Relaxed structures: amorphous As20Ge17Se57Te6

A learned potential made each cell by melting and quenching, and DFT then relaxed it at 0 K.

A cell of the glass, with its volume free (As20Ge17Se57Te6), relaxed in r2SCAN+rVV10:
100
Lattice="14.5038 0 0 0 14.5038 0 0 0 14.5038" pbc="T T T"
Ge 6.263 12.291 0.048
As 9.657 14.277 0.042
As 10.657 6.388 0.185
Se 1.37 8.594 0.154
As 13.303 12.394 0.494
As 5.645 8.219 0.59
Se 13.17 0.275 0.86
Se 12.864 6.928 1.002
Se 4.074 6.505 1.16
Te 2.842 1.227 1.497
Ge 8.7 3.396 1.504
Se 11.089 3.397 1.545
Se 9.817 10.557 1.611
Se 0.743 11.848 1.864
As 7.707 5.547 2.205
Se 9.74 6.821 2.372
Se 6.437 12.374 2.444
Se 7.392 1.621 2.518
Te 3.821 3.496 2.821
Ge 7.778 10.483 2.84
As 2.864 7.695 2.919
Se 6.401 8.525 2.867
As 14.008 10.194 3.1
Se 0.908 6.29 3.189
Se 10.836 0.396 3.705
Ge 11.355 2.715 3.792
As 10.738 9.854 3.782
As 12.284 11.84 3.931
Ge 8.786 1.34 4.403
As 3.104 13.031 4.433
Se 13.508 3.094 4.584
Se 4.624 0.354 4.788
Se 4.019 6.649 4.79
Se 0.929 13.928 4.905
Se 2.528 3.075 5.001
Se 0.99 9.875 4.961
Se 8.744 10.504 5.007
Se 9.506 3.532 5.058
Ge 2.012 5.396 5.088
Se 8.267 14.264 6.061
Se 12.31 7.949 6.32
As 3.464 11.409 6.306
Ge 13.788 9.748 6.628
Te 12.41 11.976 6.552
Ge 5.965 14.262 6.646
Ge 13.013 2.474 6.891
Se 5.697 11.914 6.933
Se 0.97 6.046 7.127
As 0.226 13.559 7.157
As 5.091 4.398 7.252
Se 11.794 0.651 7.438
Se 0.779 2.13 7.605
Se 8.812 5.877 7.844
Se 12.287 4.527 7.897
Se 5.416 6.67 7.97
Se 2.068 12.361 8.068
Se 9.115 2.19 8.518
Ge 1.456 4.203 8.509
Ge 6.803 2.926 8.639
Se 5.604 0.804 8.747
As 12.714 7.592 8.738
Se 14.446 9.342 8.84
Ge 10.17 4.284 8.926
Se 3.691 3.734 9.088
Ge 7.117 6.092 9.496
Se 10.774 8.781 9.503
Se 8.98 11.823 9.731
Se 12.302 12.061 10.156
Se 5.251 11.197 10.32
Se 0.201 4.573 10.497
Se 6.703 4.108 10.739
As 10.447 13.487 10.832
Se 7.569 7.811 11.042
As 14.259 13.197 11.011
Se 10.62 5.069 11.193
Ge 9.931 7.347 11.192
Se 2.362 9.983 11.231
Ge 7.24 12.023 11.296
Se 13.371 0.833 11.601
Se 3.395 6.467 11.665
Se 7.114 14.366 11.723
Se 2.744 2.258 11.869
Se 13.933 7.539 11.906
Ge 2.029 4.544 12.049
As 4.504 10.129 12.339
Ge 1.717 8.001 12.386
Se 10.18 1.654 13.107
Se 0.303 12.14 13.131
Se 10.589 12.612 13.078
Se 10.482 8.405 13.258
Se 7.55 10.701 13.308
Se 8.377 3.093 13.645
As 0.195 1.044 13.66
Te 4.355 1.748 13.781
Se 4.005 11.939 13.917
As 13.481 8.724 14.001
As 7.151 0.005 14.079
Te 13.741 3.458 14.123
Te 7.2 6.204 14.228
Se 1.379 4.778 14.294

A cell of the glass, with its volume free (As20Ge17Se57Te6), relaxed in r2SCAN+rVV10:
100
Lattice="14.4825 0 0 0 14.4825 0 0 0 14.4825" pbc="T T T"
Se 11.988 10.543 0.048
Se 6.169 13.57 0.332
Ge 4.009 0.051 0.59
As 8.378 4.624 0.711
As 9.816 11.283 0.725
Ge 13.53 6.509 0.79
Se 6.095 8.721 0.991
Se 9.36 0.261 1.329
Se 0.713 5.152 1.809
Ge 9.903 7.505 1.971
As 7.087 0.475 2.109
Te 13.907 1.2 2.248
Se 11.26 3.67 2.191
Se 9.332 9.759 2.539
Se 12.213 7.339 2.577
Se 0.868 11.594 2.762
Se 3.476 0.168 2.906
Ge 10.409 1.566 3.029
Se 4.525 5.783 3.073
Ge 1.191 13.949 3.098
As 5.909 7.816 3.239
Se 8.684 6.205 3.582
As 6.796 13.031 3.736
Se 4.582 9.717 3.831
Se 12.225 0.507 4.126
Ge 0.699 5.669 4.099
As 10.293 4.474 4.265
Se 1.649 7.812 4.295
Se 8.79 2.532 4.482
Se 2.113 3.924 4.858
Se 8.923 12.884 4.868
Ge 0.482 11.693 5.107
As 3.934 5.438 5.397
Se 13.205 5.593 5.385
Se 12.674 11.106 5.435
Se 5.917 0.021 5.456
As 7.767 9.08 5.54
Se 0.951 13.99 5.471
Se 5.379 3.474 5.832
As 5.672 10.426 5.889
As 0.367 8.409 6.259
As 6.28 7.266 6.371
Se 1.761 10.376 6.608
As 7.969 14.194 6.707
Se 10.485 7.731 7.202
As 9.218 9.817 7.375
Ge 14.286 5.286 7.486
Se 11.232 1.851 7.584
As 4.182 2.327 7.612
Se 4.956 8.853 7.601
Ge 12.664 11.632 7.748
Se 7.307 5.675 7.873
Se 1.471 6.934 7.88
Se 0.342 3.029 7.971
Se 10.546 12.658 8.127
Se 3.485 13.02 8.084
Se 7.25 12.367 8.18
Se 14.061 13.382 8.533
Se 6.189 1.456 8.765
Se 12.341 5.5 8.843
Ge 11.909 14.445 8.83
Se 3.976 4.353 8.898
Ge 8.946 7.036 8.896
Ge 12.631 3.159 8.985
Se 12.829 9.65 9.042
Ge 5.533 13.664 9.167
Se 8.207 9.202 9.484
Se 2.341 12.174 9.963
Se 2.447 1.383 10.533
Se 4.54 7.195 10.597
As 4.293 10.944 10.654
Se 9.742 5.909 10.82
As 3.102 3.68 11.038
Se 0.971 4.876 11.007
Te 7.887 4.106 11.051
As 13.804 10.409 11.124
Ge 11.539 0.432 11.192
Se 11.994 2.758 11.238
As 9.651 11.627 11.291
Se 5.502 12.945 11.425
Te 9.087 14.191 11.644
Se 6.381 7.858 11.869
As 2.687 8.026 11.936
Te 13.183 7.972 11.898
Ge 11.955 11.571 12.367
Se 12.924 13.755 12.717
Se 3.494 10.174 12.772
Ge 2.194 1.128 12.881
Te 8.985 2.924 13.216
Te 8.341 10.424 13.2
As 0.656 4.392 13.345
Se 0.103 2.024 13.53
Se 12.772 5.032 13.547
Se 2.328 13.419 13.795
Se 3.186 6.806 13.928
Se 3.961 2.202 14.042
Ge 5.554 7.012 13.963
Se 0.099 8.278 14.032
Se 9.453 6.619 14.295
Se 6.084 4.793 14.466

A cell of the glass, with its volume free (As20Ge17Se57Te6), relaxed in r2SCAN+rVV10:
100
Lattice="14.443 0 0 0 14.443 0 0 0 14.443" pbc="T T T"
Se 3.59 6.253 0.079
Te 4.408 14.211 0.138
As 9.084 9.439 0.286
As 6.868 0.858 0.449
Se 1.659 9.839 0.438
Se 9.909 13.08 0.745
Se 12.521 10.719 1.33
Se 10.995 5.804 1.571
Ge 12.662 7.515 1.642
As 4.457 12.014 1.595
Te 1.831 11.995 1.748
As 7.17 6.413 1.847
Se 12.783 1.309 1.95
Se 0.379 6.554 1.906
As 7.838 13.535 1.963
Ge 3.84 1.523 2.134
Se 2.202 3.217 2.09
Se 6.053 2.394 2.157
Se 8.048 8.623 2.309
Ge 10.989 14.284 2.496
Se 5.124 6.541 3.035
Se 8.976 0.751 3.344
As 12.217 9.348 3.301
Se 2.774 0.225 3.825
Ge 4.403 12.907 3.908
Se 8.249 4.936 3.99
Se 12.345 13.012 4.056
Ge 0.336 7.216 4.193
Se 14.426 9.539 4.275
Se 8.913 11.134 4.495
Se 6.193 14.201 4.751
Ge 6.098 5.373 4.876
Te 3.277 10.863 5.03
Se 10.667 2.73 5.134
Se 4.65 3.518 5.123
Se 12.845 6.203 5.113
Se 6.374 9.153 5.159
Se 2.331 6.471 5.251
Ge 10.736 12.141 5.6
Se 9.894 7.379 5.704
Se 0.083 2.834 5.802
Ge 7.679 12.665 5.856
As 8.938 3.874 6.389
Ge 7.775 7.894 6.637
Ge 12.365 2.402 6.762
Ge 13.946 4.934 6.808
As 5.059 10.108 6.872
Se 9.529 13.729 6.904
Se 7.561 1.933 7.031
Se 11.979 10.674 7.027
Se 6.372 6.067 7.213
As 5.396 2.943 7.326
Se 3.896 1.018 7.407
Ge 10.664 8.754 7.504
As 0.458 0.119 7.614
Te 1.433 6.461 7.637
Se 6.374 11.959 7.681
Se 12.509 0.271 7.848
Se 12.253 4.223 8.3
As 2.66 11.998 8.358
Se 0.289 12.266 8.399
Se 8.538 9.051 8.597
Se 12.17 7.673 9.016
Se 2.418 9.765 9.27
As 3.254 1.928 9.524
Se 0.949 1.246 9.706
Se 8.896 5.652 9.998
As 4.68 9.347 10.163
Se 10.416 2.005 10.488
Ge 3.259 12.758 10.618
As 10.434 7.44 10.723
Se 5.339 11.583 10.721
Se 4.652 5.609 10.771
Se 4.446 0.334 10.918
Se 6.763 2.816 11.006
Te 0.766 4.64 10.998
Se 8.118 13.566 10.979
Ge 8.961 3.695 11.332
Se 1.155 7.134 11.407
As 11.741 13.318 11.474
As 8.409 11.269 11.583
Se 10.814 11.143 11.912
As 9.823 0.358 12.185
Se 11.911 6.225 12.235
Ge 3.374 6.931 12.262
Se 1.649 12.836 12.354
As 5.685 4.353 12.55
Se 4.267 9.081 12.494
Te 0.492 10.606 12.715
Se 3.872 2.758 13.016
Se 0.206 1.878 13.304
Se 8.43 7.613 13.258
As 0.18 4.261 13.512
Se 12.894 13.535 13.604
Se 9.115 3.884 13.704
Ge 10.141 6.028 13.819
Se 7.457 11.055 13.835
As 12.401 1.417 14.008
Se 12.481 8.906 14.151
Ge 2.504 4.157 14.357

A cell of the glass, with its volume free (As20Ge17Se57Te6), relaxed in r2SCAN+rVV10:
100
Lattice="14.4996 0 0 0 14.4996 0 0 0 14.4996" pbc="T T T"
Se 4.031 14.484 0.044
Se 8.196 3.358 0.203
Se 5.633 6.768 0.209
Se 11.848 4.422 0.302
Ge 0.794 12.127 0.669
Te 11.633 14.363 0.67
Ge 8.276 9.963 0.941
Se 4.926 3.336 1
Se 10.071 11.427 1.307
Se 2.961 11.722 1.477
Se 13.916 1.349 1.721
Se 8.766 7.771 1.722
As 4.156 7.908 1.7
Se 6.391 10.92 2.007
Ge 12.466 3.056 2.249
Se 7.243 14.339 2.307
Se 14.118 12.352 2.692
As 5.939 8.834 3.133
As 10.265 2.289 3.173
As 11.081 14.463 3.267
Te 1.431 3.057 3.426
Se 4.171 6.23 3.527
Se 11.764 9.756 3.491
Se 13.803 4.555 3.565
As 1.699 11.385 3.596
As 8.923 13.14 3.638
Ge 10.065 8.112 3.722
Se 10.855 5.901 4.024
As 7.092 1.386 4.181
Se 0.8 7.782 4.291
Se 4.26 9.866 4.562
Se 7.687 4.863 4.79
As 4.715 13.215 4.819
Se 2.318 13.416 4.775
Se 4.793 1.133 4.858
Ge 3.068 7.811 4.924
As 13.259 1.905 5.608
Te 10.7 2.622 5.725
Te 2.504 4.212 5.688
Se 8.792 8.335 5.701
Se 8.056 14.26 5.68
Ge 12.018 10.304 5.81
As 9.434 5.951 6.016
Se 14.296 11.011 6.107
Ge 0.001 8.624 6.374
Se 10.34 11.873 6.448
Se 13.583 14.08 6.351
As 5.944 4.944 6.475
Se 12.243 8.212 6.965
Se 3.4 7.553 7.269
As 5.118 12.943 7.325
Se 6.494 10.956 7.361
Te 1.786 2.326 7.531
Se 13.827 3.018 7.67
Ge 11.788 13.39 7.705
Se 2.991 11.894 7.79
Se 6.423 3.007 7.878
Se 6.937 6.475 8.095
Se 1.202 7.6 8.116
Se 10.61 0.824 8.566
Se 9.575 4.139 9.33
Se 12.697 11.977 9.353
As 7.209 4.55 9.57
As 7.141 10.916 9.707
Se 8.76 12.715 9.932
Ge 3.624 11.156 9.96
Se 10.266 9.121 10.168
Se 3.945 8.796 10.329
Se 0.809 4.505 10.39
Te 12.105 1.566 10.476
Ge 10.684 11.473 10.535
Se 13.98 9.049 10.801
Se 5.518 12.348 10.769
Se 12.192 5.851 10.853
Se 2.718 1.109 11.007
Se 1.763 11.945 11.194
Se 8.06 1.655 11.466
Ge 10.025 4.846 11.566
Ge 2.424 3.378 11.695
Se 4.373 4.76 11.982
Se 8.306 6.46 12.044
As 13.815 4.42 12.309
Ge 9.507 8.487 12.318
Ge 1.183 9.915 12.256
As 10.27 1.048 12.355
Ge 12.999 7.593 12.375
Se 3.239 8.765 12.569
Se 11.496 12.041 12.671
Se 7.766 9.898 13.105
Ge 2.124 0.635 13.293
Ge 10.249 3.25 13.512
Se 0.216 13.761 13.5
As 5.102 1.94 13.59
Se 0.097 6.36 13.608
As 7.494 1.221 13.822
Se 1.434 2.943 13.848
Se 11.283 8.186 13.877
As 9.638 12.887 13.957
As 3.858 5.188 14.301
Se 0.016 10.051 14.302

A cell of the glass, with its volume free (As20Ge17Se57Te6), relaxed in r2SCAN+rVV10:
100
Lattice="14.3425 0 0 0 14.3425 0 0 0 14.3425" pbc="T T T"
Se 0.506 10.94 0.055
Ge 8.045 6.378 0.279
As 12.657 2.767 0.424
Se 6.052 5.059 0.53
As 3.611 7.675 0.485
As 7.035 8.72 0.463
Se 2.805 14.063 0.7
Se 5.871 12.394 0.836
Ge 5.089 0.311 0.856
Se 9.509 2.811 1.025
As 8.638 0.477 1.196
Se 13.069 5.061 1.214
Se 3.529 9.995 1.157
Ge 1.449 1.584 1.279
Se 9.671 5.995 1.934
As 10.352 8.485 1.878
Se 11.513 11.294 1.979
Se 2.39 3.587 2.317
Se 5.695 2 2.439
Se 8.095 9.074 2.583
Se 3.471 6.881 2.803
As 13.72 7.85 2.891
As 10.271 14.096 2.888
Te 0.066 0.407 3.109
Ge 14.317 4.326 3.053
Ge 2.892 9.128 3.283
Se 8.846 12.189 3.304
Te 7.109 4.948 3.801
As 3.887 2.241 3.936
Se 13.112 2.449 3.958
Se 11.562 8.287 3.979
Se 0.655 9.616 4.014
Se 8.794 1.256 4.281
Se 0.17 6.173 4.486
Se 5.303 13.51 4.801
Se 4.639 9.507 4.877
Ge 7.775 13.549 4.935
As 5.049 4.074 5.295
Se 1.961 12.296 5.476
Te 12.007 12.66 5.481
Se 11.074 5.129 5.554
Ge 8.712 5.554 5.82
Se 8.607 7.973 5.859
Ge 4.202 11.601 5.869
Se 6.478 2.463 6.349
As 13.187 10.669 6.707
Se 11.836 0.445 6.856
Se 2.96 1.457 6.994
Se 14.068 3.697 7.089
Se 8.363 13.221 7.226
As 9.483 1.007 7.343
As 11.645 3.482 7.278
Ge 5.223 0.549 7.378
As 1.028 11.549 7.594
Se 13.716 7.441 7.731
Se 5.399 7.829 8.008
Te 7.853 4.604 8.109
Ge 7.795 8.111 8.067
Se 4.418 11.754 8.229
Se 0.248 13.706 8.327
Se 3.821 4.79 8.711
Ge 13.818 5.324 8.822
Se 12.068 10.567 8.831
As 2.428 0.208 8.96
Se 7.875 10.242 9.108
Ge 5.525 9.86 9.186
Se 9.041 6.579 9.292
Se 11.685 4.518 9.463
As 2.63 6.728 9.52
Ge 13.257 8.687 9.703
Se 9.558 1.158 9.78
Se 5.458 1.851 10.035
Te 10.72 13.315 10.332
Se 1.5 1.911 10.389
Ge 3.487 3.222 10.441
Se 0.884 5.524 10.722
Se 0.899 9.406 10.826
Se 11.839 7.38 11.124
Se 6.485 12.768 11.148
Se 4.439 9.787 11.296
Te 13.201 13.881 11.333
Se 6.092 6.783 11.461
As 4.858 0.132 11.674
As 3.825 7.456 11.678
Se 11.56 10.611 12.423
As 6.002 4.599 12.47
Se 11.883 3.29 12.584
Se 3.572 4.288 12.576
Se 9.025 5.506 12.617
As 9.498 3.112 12.995
Ge 0.245 8.975 13.111
As 12.168 8.426 13.21
Se 6.01 1.422 13.342
Se 8.301 10.059 13.252
Ge 7.419 12.308 13.357
Se 9.381 13.662 13.565
Se 0.511 2.514 13.687
Se 12.731 14.008 13.857
Se 1.277 7.151 14.244
Ge 12.563 11.68 14.308

A cell of the glass, with its volume free (As20Ge17Se57Te6), relaxed in r2SCAN+rVV10:
100
Lattice="14.5711 0 0 0 14.5711 0 0 0 14.5711" pbc="T T T"
Te 1.939 13.328 0.008
As 7.607 2.221 0.124
Se 3.697 0.639 0.434
Se 10.362 11.458 0.399
Se 6.411 6.003 0.555
As 13.385 9.133 0.594
Se 13.818 11.505 0.607
Te 10.45 5.059 0.707
Te 10.07 2.379 1.138
As 10.913 9.219 1.141
Se 6.872 13.264 1.055
Ge 6.578 10.922 1.281
Se 2.31 3.898 1.365
Se 4.248 10.442 1.551
Se 6.326 2.46 2.12
Ge 2.578 1.699 2.242
Se 2.469 7.477 2.163
As 4.731 8.267 2.532
As 0.521 0.371 2.602
Ge 6.582 4.782 2.558
Te 0.816 11.067 2.6
Se 13.493 2.091 3.092
Ge 8.072 12.994 3.105
Se 10.318 13.807 3.126
Ge 2.821 5.319 3.156
Se 7.792 10.635 3.321
Se 11.268 10.163 3.355
Se 8.611 5.451 3.631
As 14.101 7.328 3.593
Ge 13.515 9.713 3.909
Se 3.928 1.588 4.226
Se 4.974 5.437 4.171
Te 12.092 5.837 4.181
Se 4.402 12.605 4.664
Se 4.667 8.779 4.884
As 3.099 10.564 4.886
Se 7.359 14.33 4.93
Se 10.26 2.513 4.988
As 0.869 14.275 4.991
As 13.15 0.797 5.123
Se 1.554 4.917 5.13
As 9.762 0.145 5.302
As 1.041 7.233 5.554
Se 2.162 1.599 5.766
Se 7.81 5.647 5.868
Se 13.998 10.673 6.03
Te 6.483 3.53 6.329
Ge 12.118 6.384 6.678
Se 13.561 2.45 6.799
Se 10.735 8.336 6.992
Ge 4.801 12.247 6.959
Se 6.974 11.23 7.223
As 11.18 2.545 7.272
Se 3.059 10.685 7.297
Se 14.302 6.825 7.508
Ge 12.199 10.114 7.457
Se 10.553 11.829 7.489
Se 7.976 2.174 7.866
Se 12.023 13.6 7.948
Se 10.931 4.802 8.041
Se 5.577 7.924 8.095
Se 4.633 14.227 8.287
Se 1.095 13.309 8.775
Ge 6.412 9.89 9.112
Se 4.009 4.643 9.434
Ge 13.519 12.638 9.546
Se 13.256 10.258 9.617
Se 8.202 13.232 9.654
Se 7.825 5.347 9.78
Ge 5.652 6.316 9.815
As 7.063 3.065 9.939
Ge 5.843 13.214 10.069
Se 11.8 7.051 10.283
Se 4.797 11.073 10.39
Se 8.16 9.304 10.624
Se 13.255 3.213 10.762
Se 2.325 1.641 11.047
Ge 1.254 14.067 11.016
Se 8.966 2.327 11.275
Ge 8.206 0.09 11.564
Se 13.555 13.746 11.677
Ge 3.845 4.946 11.809
As 10.683 5.492 11.776
As 11.347 8.818 11.842
Ge 0.658 2.965 12.046
Se 4.96 7.049 11.979
Se 5.859 14.5 12.059
As 7.713 11.003 12.301
Se 2.66 12.592 12.278
Se 1.573 5.128 12.482
As 10.163 11.655 12.59
As 12.132 2.52 12.866
Se 13.44 8.346 12.938
Se 5.066 3.263 12.971
Se 9.805 7.336 13.066
Se 9.843 14.025 13.131
As 7.157 4.408 13.503
As 12.387 4.901 13.465
Se 14.238 1.845 13.904
Se 7.391 9.459 14.129
